Relaxed crystal structures

ZnV2O6 (Pbcn), relaxed in r2SCAN+rVV10:
{"group": "Pbcn", "cell": {"a": 13.472, "b": 5.559, "c": 4.768}, "sites": [["Zn", "4c", 0, 0.187, 0.25], ["V", "8d", 0.1626, 0.3161, 0.7467], ["O", "8d", 0.0837, 0.1232, 0.5991], ["O", "8d", 0.0979, 0.3998, 0.0527], ["O", "8d", 0.2465, 0.3655, 0.4055]]}

Tl2TeO6 (P321), relaxed in r2SCAN+rVV10:
{"group": "P321", "cell": {"a": 9.111, "c": 4.993}, "sites": [["Tl", "3e", 0.6224, 0, 0], ["Tl", "3f", 0.2854, 0, 0.5], ["Te", "1a", 0, 0, 0], ["Te", "2d", "1/3", "2/3", 0.508], ["O", "6g", 0.0784, 0.8785, 0.7829], ["O", "6g", 0.4626, 0.5975, 0.7296], ["O", "6g", 0.2219, 0.7565, 0.2881]]}

In2UO6 (P321), relaxed in r2SCAN+rVV10:
{"group": "P321", "cell": {"a": 9.283, "c": 4.813}, "sites": [["In", "3e", 0.6377, 0, 0], ["In", "3f", 0.3029, 0, 0.5], ["U", "1a", 0, 0, 0], ["U", "2d", "1/3", "2/3", 0.5014], ["O", "6g", 0.0971, 0.8789, 0.7696], ["O", "6g", 0.4596, 0.576, 0.736], ["O", "6g", 0.216, 0.7675, 0.2673]]}

Tl2UO6 (P321), relaxed in r2SCAN+rVV10:
{"group": "P321", "cell": {"a": 9.482, "c": 4.998}, "sites": [["Tl", "3e", 0.6284, 0, 0], ["Tl", "3f", 0.2949, 0, 0.5], ["U", "1a", 0, 0, 0], ["U", "2d", "1/3", "2/3", 0.4943], ["O", "6g", 0.0917, 0.8802, 0.7726], ["O", "6g", 0.4618, 0.5858, 0.7265], ["O", "6g", 0.214, 0.7582, 0.263]]}

Tl2WO6 (P321), relaxed in r2SCAN+rVV10:
{"group": "P321", "cell": {"a": 9.082, "c": 4.964}, "sites": [["Tl", "3e", 0.6154, 0, 0], ["Tl", "3f", 0.2791, 0, 0.5], ["W", "1a", 0, 0, 0], ["W", "2d", "1/3", "2/3", 0.4971], ["O", "6g", 0.0715, 0.8732, 0.7817], ["O", "6g", 0.465, 0.6008, 0.7194], ["O", "6g", 0.2249, 0.758, 0.2769]]}

In2WO6 (P321), relaxed in r2SCAN+rVV10:
{"group": "P321", "cell": {"a": 8.877, "c": 4.807}, "sites": [["In", "3e", 0.6264, 0, 0], ["In", "3f", 0.2901, 0, 0.5], ["W", "1a", 0, 0, 0], ["W", "2d", "1/3", "2/3", 0.5018], ["O", "6g", 0.081, 0.8762, 0.7771], ["O", "6g", 0.4611, 0.5904, 0.7277], ["O", "6g", 0.223, 0.7619, 0.2756]]}

Tl2WO6 (Pbcn), relaxed in r2SCAN+rVV10:
{"group": "Pbcn", "cell": {"a": 4.941, "b": 17.733, "c": 5.322}, "sites": [["Tl", "4c", 0, 0.0634, 0.25], ["Tl", "4c", 0, 0.734, 0.25], ["W", "4c", 0, 0.3925, 0.25], ["O", "8d", 0.212, 0.3096, 0.077], ["O", "8d", 0.217, 0.3715, 0.5377], ["O", "8d", 0.2577, 0.039, 0.6161]]}

Tl2TeO6 (Pbcn), relaxed in r2SCAN+rVV10:
{"group": "Pbcn", "cell": {"a": 4.877, "b": 17.772, "c": 5.416}, "sites": [["Tl", "4c", 0, 0.0565, 0.25], ["Tl", "4c", 0, 0.726, 0.25], ["Te", "4c", 0, 0.3865, 0.25], ["O", "8d", 0.2178, 0.3072, 0.0884], ["O", "8d", 0.2244, 0.371, 0.5408], ["O", "8d", 0.2621, 0.0408, 0.6019]]}

In2MoO6 (Pbcn), relaxed in r2SCAN+rVV10:
{"group": "Pbcn", "cell": {"a": 4.785, "b": 17.371, "c": 5.186}, "sites": [["In", "4c", 0, 0.059, 0.25], ["In", "4c", 0, 0.7289, 0.25], ["Mo", "4c", 0, 0.3893, 0.25], ["O", "8d", 0.2193, 0.3053, 0.0813], ["O", "8d", 0.2189, 0.3718, 0.5493], ["O", "8d", 0.2486, 0.0401, 0.608]]}

ZnU2O6 (P321), relaxed in r2SCAN:
{"group": "P321", "cell": {"a": 9.13, "c": 5.014}, "sites": [["U", "3e", 0.6441, 0, 0], ["U", "3f", 0.3094, 0, 0.5], ["Zn", "1a", 0, 0, 0], ["Zn", "2d", "1/3", "2/3", 0.5032], ["O", "6g", 0.0974, 0.8743, 0.7735], ["O", "6g", 0.4587, 0.5693, 0.736], ["O", "6g", 0.2195, 0.7756, 0.2709]]}

HgNb2O6 (Pbcn), relaxed in r2SCAN+rVV10:
{"group": "Pbcn", "cell": {"a": 15.09, "b": 5.874, "c": 5.135}, "sites": [["Hg", "4c", 0, 0.2054, 0.25], ["Nb", "8d", 0.1667, 0.3158, 0.7358], ["O", "8d", 0.0891, 0.1131, 0.6108], ["O", "8d", 0.1057, 0.4134, 0.0459], ["O", "8d", 0.2443, 0.3687, 0.4112]]}

HgV2O6 (Pbcn), relaxed in r2SCAN:
{"group": "Pbcn", "cell": {"a": 14.425, "b": 5.81, "c": 4.891}, "sites": [["Hg", "4c", 0, 0.229, 0.25], ["V", "8d", 0.1689, 0.3108, 0.7352], ["O", "8d", 0.0937, 0.1185, 0.627], ["O", "8d", 0.1092, 0.4232, 0.0269], ["O", "8d", 0.2468, 0.3489, 0.4096]]}

In2UO6 (Pbcn), relaxed in r2SCAN+rVV10:
{"group": "Pbcn", "cell": {"a": 4.947, "b": 17.699, "c": 5.41}, "sites": [["In", "4c", 0, 0.0552, 0.25], ["In", "4c", 0, 0.7236, 0.25], ["U", "4c", 0, 0.387, 0.25], ["O", "8d", 0.2283, 0.2997, 0.083], ["O", "8d", 0.2267, 0.3707, 0.5691], ["O", "8d", 0.2368, 0.0371, 0.5827]]}

Tl2UO6 (Pbcn), relaxed in r2SCAN+rVV10:
{"group": "Pbcn", "cell": {"a": 5.097, "b": 18.114, "c": 5.536}, "sites": [["Tl", "4c", 0, 0.057, 0.25], ["Tl", "4c", 0, 0.7268, 0.25], ["U", "4c", 0, 0.3882, 0.25], ["O", "8d", 0.2262, 0.303, 0.083], ["O", "8d", 0.2234, 0.3715, 0.5586], ["O", "8d", 0.2447, 0.0378, 0.5908]]}

Tl2NpO6 (Pbcn), relaxed in r2SCAN:
{"group": "Pbcn", "cell": {"a": 5.074, "b": 18.84, "c": 5.448}, "sites": [["Tl", "4c", 0, 0.0513, 0.25], ["Tl", "4c", 0, 0.7279, 0.25], ["Np", "4c", 0, 0.3857, 0.25], ["O", "8d", 0.2239, 0.3013, 0.0738], ["O", "8d", 0.2217, 0.3758, 0.5449], ["O", "8d", 0.2442, 0.0412, 0.5838]]}

HgV2O6 (Pbcn), relaxed in r2SCAN+rVV10:
{"group": "Pbcn", "cell": {"a": 14.402, "b": 5.747, "c": 4.883}, "sites": [["Hg", "4c", 0, 0.2288, 0.25], ["V", "8d", 0.169, 0.3106, 0.7338], ["O", "8d", 0.0939, 0.1155, 0.626], ["O", "8d", 0.1086, 0.4227, 0.0259], ["O", "8d", 0.2462, 0.3511, 0.4071]]}

Tl2TeO6 (P212121), relaxed in r2SCAN+rVV10:
{"group": "P2_12_12_1", "cell": {"a": 10.601, "b": 9.073, "c": 5.001}, "sites": [["Tl", "4a", 0.8407, 0.6148, 0.2457], ["Tl", "4a", 0.3997, 0.5575, 0.2526], ["Te", "4a", 0.8774, 0.2486, 0.2429], ["O", "4a", 0.0269, 0.2602, 0.4643], ["O", "4a", 0.8063, 0.4056, 0.4551], ["O", "4a", 0.8002, 0.103, 0.4713], ["O", "4a", 0.9273, 0.4084, 0.0088], ["O", "4a", 0.7231, 0.2247, 0.04], ["O", "4a", 0.9685, 0.1087, 0.0288]]}

Tl2TeO6 (P2/c), relaxed in r2SCAN+rVV10:
{"group": "P2/c", "cell": {"a": 7.612, "b": 5.302, "c": 11.554, "beta": 100.19}, "sites": [["Tl", "2e", 0, 0.7528, 0.25], ["Tl", "2f", 0.5, 0.6939, 0.25], ["Tl", "4g", 0.2236, 0.2074, 0.0785], ["Te", "4g", 0.262, 0.2575, 0.3806], ["O", "4g", 0.1443, 0.5457, 0.431], ["O", "4g", 0.4945, 0.3956, 0.3831], ["O", "4g", 0.3025, -0.0231, 0.2786], ["O", "4g", 0.3446, 0.1359, 0.5366], ["O", "4g", 0.042, 0.0661, 0.3829], ["O", "4g", 0.1991, 0.4489, 0.2289]]}
